Relaxed surfaces of MgAl3Si4Cs4 (P-42m)

Miller indices refer to the conventional cell with roughly a = 6.1 Å, c = 9.4 Å. A slab's termination, or an adsorbate's site, needn't be the most stable one. Unless it was free, the lattice is the bulk crystal's, which may come from another functional.

A (001) slab (6 Al, 8 Cs, 2 Mg and 8 Si atoms), relaxed in r2SCAN:
24
Lattice="6.1796 0 0 0 6.1796 0 0 0 32.3136" pbc="T T F"
Cs 1.527 1.527 8.151
Cs 4.653 4.653 8.151
Si 4.569 1.611 10.005
Si 1.611 4.569 10.005
Mg 0 0 11.45
Al 3.09 0 11.454
Al 0 3.09 11.454
Al 3.09 3.09 11.46
Si 1.608 1.608 12.917
Si 4.571 4.571 12.917
Cs 4.651 1.529 14.707
Cs 1.529 4.651 14.707
Cs 1.529 1.529 17.607
Cs 4.651 4.651 17.607
Si 4.571 1.608 19.396
Si 1.608 4.571 19.396
Mg 0 0 20.864
Al 3.09 0 20.86
Al 0 3.09 20.86
Al 3.09 3.09 20.853
Si 1.611 1.611 22.309
Si 4.569 4.569 22.309
Cs 4.653 1.527 24.163
Cs 1.527 4.653 24.163
